Relaxed surfaces of Ga3Ni20B6 (Fm-3m)

Miller indices refer to the conventional cell with roughly a = 10.4 Å. A slab's termination, or an adsorbate's site, needn't be the most stable one. Unless it was free, the lattice is the bulk crystal's, which may come from another functional.

A (111) slab (12 B, 6 Ga and 40 Ni atoms), relaxed in r2SCAN with the first 29 atoms held:
58
Lattice="7.354 0 0 -3.677 6.3688 0 0 0 25.1086" pbc="T T F"
Ni 3.677 2.123 5.836
B 3.677 0.227 6.541
B 2.035 3.071 6.541
B 5.319 3.071 6.541
Ga 0 0 6.687
Ni 0 2.824 6.796
Ni -1.231 4.957 6.796
Ni 1.231 4.957 6.796
Ni 1.959 1.131 7.164
Ni 5.395 1.131 7.164
Ni 3.677 4.106 7.164
Ni 3.677 0.108 8.565
Ni 1.932 3.13 8.565
Ni 5.422 3.13 8.565
Ni 0 1.47 8.834
Ni -2.404 5.634 8.834
Ni 2.404 5.634 8.834
B 2.03 1.172 9.206
B 5.324 1.172 9.206
B 3.677 4.024 9.206
Ga 0 4.246 9.363
Ni 3.677 2.123 9.984
Ga 0 0 10.864
Ni 2.482 0 10.864
Ni 4.872 0 10.864
Ni -1.241 2.149 10.864
Ni 1.241 2.149 10.864
Ni -2.436 4.219 10.864
Ni 2.436 4.219 10.864
Ni 0 4.246 11.738
Ga 3.677 2.123 12.376
B 0 2.34 12.538
B -1.65 5.199 12.538
B 1.65 5.199 12.538
Ni 1.245 0.719 12.879
Ni 6.109 0.719 12.879
Ni 3.677 4.931 12.879
Ni -1.718 3.254 13.171
Ni 1.718 3.254 13.171
Ni 0 6.23 13.171
Ni 0 2.138 14.59
Ni -1.825 5.3 14.59
Ni 1.825 5.3 14.59
Ni 2.458 1.419 14.812
Ni 4.896 1.419 14.812
Ni 3.677 3.53 14.812
B -1.623 3.309 15.204
B 1.623 3.309 15.204
B 0 6.12 15.204
Ni 0 4.246 16.021
Ga 0 0 16.166
Ni -1.221 2.134 16.77
Ni 1.221 2.134 16.77
Ni -2.44 4.244 16.77
Ni 2.44 4.244 16.77
Ni -1.218 6.36 16.77
Ni 1.218 6.36 16.77
Ga 3.677 2.123 17.137

A (111) slab with H2O added as an adsorbate (12 B, 6 Ga, 2 H, 40 Ni and 1 O atoms), relaxed in r2SCAN with the first 29 atoms held:
61
Lattice="7.354 0 0 -3.677 6.3688 0 0 0 25.1086" pbc="T T F"
Ga 3.677 2.123 5.479
Ni -1.22 2.133 5.847
Ni 1.22 2.133 5.847
Ni -2.44 4.245 5.847
Ni 2.44 4.245 5.847
Ni -1.22 6.359 5.847
Ni 1.22 6.359 5.847
Ga 0 0 6.48
Ni 0 4.246 6.589
B -1.623 3.309 7.413
B 1.623 3.309 7.413
B 0 6.12 7.413
Ni 2.459 1.42 7.799
Ni 4.895 1.42 7.799
Ni 3.677 3.529 7.799
Ni 0 2.147 8.029
Ni -1.818 5.295 8.029
Ni 1.818 5.295 8.029
Ni -1.732 3.246 9.45
Ni 1.732 3.246 9.45
Ni 0 6.246 9.45
Ni 1.241 0.716 9.718
Ni 6.113 0.716 9.718
Ni 3.677 4.936 9.718
B 0 2.344 10.087
B -1.647 5.197 10.087
B 1.647 5.197 10.087
Ga 3.677 2.123 10.243
Ni 0 4.246 10.864
Ni -1.242 2.153 11.746
Ni 1.239 2.154 11.749
Ni -2.434 4.217 11.746
Ni 2.432 4.219 11.748
Ni -1.192 6.365 11.749
Ni 1.193 6.365 11.748
Ga 0.001 0.001 11.772
Ni 3.676 2.122 12.63
Ga 0 4.246 13.228
B 2.026 1.17 13.406
B 5.325 1.172 13.404
B 3.678 4.026 13.404
Ni -0.003 1.477 13.786
Ni -2.399 5.628 13.786
Ni 2.398 5.63 13.787
Ni 3.677 0.108 14.045
Ni 1.932 3.131 14.045
Ni 5.424 3.132 14.043
Ni 1.971 1.138 15.445
Ni 5.374 1.146 15.452
Ni 3.68 4.081 15.452
Ni 0.002 2.826 15.831
Ni -1.229 4.958 15.831
Ni 1.235 4.959 15.837
Ga 3.671 6.365 15.907
B 3.685 0.215 16.072
B 2.028 3.084 16.072
B 5.328 3.076 16.082
Ni 3.683 2.127 16.87
H 2.786 0.723 18.694
O 2.905 1.681 18.744
H 2.012 2.047 18.684

A (111) slab with H2O added as an adsorbate (12 B, 6 Ga, 2 H, 40 Ni and 1 O atoms), relaxed in r2SCAN with the first 29 atoms held:
61
Lattice="7.354 0 0 -3.677 6.3688 0 0 0 25.1086" pbc="T T F"
Ni 3.677 2.123 5.836
B 3.677 0.227 6.541
B 2.035 3.071 6.541
B 5.319 3.071 6.541
Ga 0 0 6.687
Ni 0 2.824 6.796
Ni -1.231 4.957 6.796
Ni 1.231 4.957 6.796
Ni 1.959 1.131 7.164
Ni 5.395 1.131 7.164
Ni 3.677 4.106 7.164
Ni 3.677 0.108 8.565
Ni 1.932 3.13 8.565
Ni 5.422 3.13 8.565
Ni 0 1.47 8.834
Ni -2.404 5.634 8.834
Ni 2.404 5.634 8.834
B 2.03 1.172 9.206
B 5.324 1.172 9.206
B 3.677 4.024 9.206
Ga 0 4.246 9.363
Ni 3.677 2.123 9.984
Ga 0 0 10.864
Ni 2.482 0 10.864
Ni 4.872 0 10.864
Ni -1.241 2.149 10.864
Ni 1.241 2.149 10.864
Ni -2.436 4.219 10.864
Ni 2.436 4.219 10.864
Ni 0.002 4.245 11.741
Ga 3.675 2.115 12.375
B 0 2.337 12.536
B -1.651 5.201 12.537
B 1.646 5.195 12.537
Ni 1.252 0.723 12.883
Ni 6.108 0.716 12.881
Ni 3.677 4.938 12.875
Ni 1.72 3.243 13.176
Ni -1.722 3.255 13.163
Ni -0.005 6.228 13.179
Ni -0.007 2.141 14.585
Ni -1.82 5.299 14.592
Ni 1.809 5.294 14.58
Ni 4.881 1.425 14.802
Ni 3.654 3.518 14.789
Ni 2.435 1.381 14.877
B -1.627 3.304 15.187
B 1.617 3.308 15.207
B -0.017 6.125 15.227
Ni -0.003 4.249 16.001
Ga 0.014 0.014 16.066
Ni 4.929 0.011 16.746
Ni 4.887 4.233 16.725
Ni -1.216 2.139 16.765
Ni 1.207 2.168 16.786
Ni 2.435 4.265 16.765
Ni -1.216 6.364 16.876
Ga 3.684 2.153 17.112
H -0.724 4.946 18.797
O -1.25 5.76 18.879
H -2.145 5.466 19.101

A (111) slab with NH3 added as an adsorbate (12 B, 6 Ga, 3 H, 1 N and 40 Ni atoms), relaxed in r2SCAN with the first 29 atoms held:
62
Lattice="7.354 0 0 -3.677 6.3688 0 0 0 25.1086" pbc="T T F"
Ga 3.677 2.123 5.479
Ni -1.22 2.133 5.847
Ni 1.22 2.133 5.847
Ni -2.44 4.245 5.847
Ni 2.44 4.245 5.847
Ni -1.22 6.359 5.847
Ni 1.22 6.359 5.847
Ga 0 0 6.48
Ni 0 4.246 6.589
B -1.623 3.309 7.413
B 1.623 3.309 7.413
B 0 6.12 7.413
Ni 2.459 1.42 7.799
Ni 4.895 1.42 7.799
Ni 3.677 3.529 7.799
Ni 0 2.147 8.029
Ni -1.818 5.295 8.029
Ni 1.818 5.295 8.029
Ni -1.732 3.246 9.45
Ni 1.732 3.246 9.45
Ni 0 6.246 9.45
Ni 1.241 0.716 9.718
Ni 6.113 0.716 9.718
Ni 3.677 4.936 9.718
B 0 2.344 10.087
B -1.647 5.197 10.087
B 1.647 5.197 10.087
Ga 3.677 2.123 10.243
Ni 0 4.246 10.864
Ni -1.241 2.154 11.747
Ni 1.241 2.154 11.747
Ni -2.432 4.217 11.747
Ni 2.432 4.217 11.747
Ni -1.191 6.366 11.747
Ni 1.191 6.366 11.747
Ga 0 0 11.771
Ni 3.677 2.123 12.626
Ga 0 4.246 13.23
B 2.028 1.171 13.404
B 5.326 1.171 13.404
B 3.677 4.027 13.404
Ni 0 1.477 13.784
Ni -2.398 5.63 13.784
Ni 2.398 5.63 13.784
Ni 3.677 0.109 14.047
Ni 1.933 3.13 14.047
Ni 5.421 3.13 14.047
Ni 1.975 1.14 15.445
Ni 5.379 1.14 15.445
Ni 3.677 4.089 15.445
Ni 0 2.826 15.83
Ni -1.23 4.956 15.83
Ni 1.23 4.956 15.83
Ga 0 0 15.891
B 3.677 0.209 16.088
B 2.019 3.08 16.088
B 5.335 3.08 16.088
Ni 3.677 2.123 16.839
N 3.677 2.123 18.85
H 3.677 1.172 19.198
H 2.854 2.598 19.198
H 4.5 2.598 19.198

A (111) slab with NH3 added as an adsorbate (12 B, 6 Ga, 3 H, 1 N and 40 Ni atoms), relaxed in r2SCAN with the first 29 atoms held:
62
Lattice="7.354 0 0 -3.677 6.3688 0 0 0 25.1086" pbc="T T F"
Ni 3.677 2.123 5.836
B 3.677 0.227 6.541
B 2.035 3.071 6.541
B 5.319 3.071 6.541
Ga 0 0 6.687
Ni 0 2.824 6.796
Ni -1.231 4.957 6.796
Ni 1.231 4.957 6.796
Ni 1.959 1.131 7.164
Ni 5.395 1.131 7.164
Ni 3.677 4.106 7.164
Ni 3.677 0.108 8.565
Ni 1.932 3.13 8.565
Ni 5.422 3.13 8.565
Ni 0 1.47 8.834
Ni -2.404 5.634 8.834
Ni 2.404 5.634 8.834
B 2.03 1.172 9.206
B 5.324 1.172 9.206
B 3.677 4.024 9.206
Ga 0 4.246 9.363
Ni 3.677 2.123 9.984
Ga 0 0 10.864
Ni 2.482 0 10.864
Ni 4.872 0 10.864
Ni -1.241 2.149 10.864
Ni 1.241 2.149 10.864
Ni -2.436 4.219 10.864
Ni 2.436 4.219 10.864
Ni 0.002 4.245 11.741
Ga 3.676 2.114 12.376
B 0 2.337 12.536
B -1.652 5.2 12.538
B 1.646 5.195 12.537
Ni 1.253 0.723 12.883
Ni 6.108 0.715 12.881
Ni 3.677 4.939 12.876
Ni 1.72 3.242 13.175
Ni -1.722 3.256 13.163
Ni -0.006 6.226 13.179
Ni -0.008 2.142 14.584
Ni -1.818 5.299 14.595
Ni 1.804 5.292 14.58
Ni 4.881 1.423 14.801
Ni 3.652 3.515 14.787
Ni 2.434 1.371 14.884
B -1.629 3.303 15.185
B 1.616 3.304 15.206
B -0.021 6.122 15.231
Ga 0.006 0.015 16.041
Ni -0.003 4.246 15.998
Ni 4.924 0.009 16.747
Ni 4.888 4.238 16.721
Ni -1.214 2.135 16.766
Ni 1.205 2.167 16.788
Ni 2.433 4.266 16.763
Ni -1.238 6.358 16.912
Ga 3.687 2.158 17.074
N -1.306 5.867 18.85
H -0.602 5.151 19.004
H -2.206 5.489 19.129
H 2.58 0.296 19.439
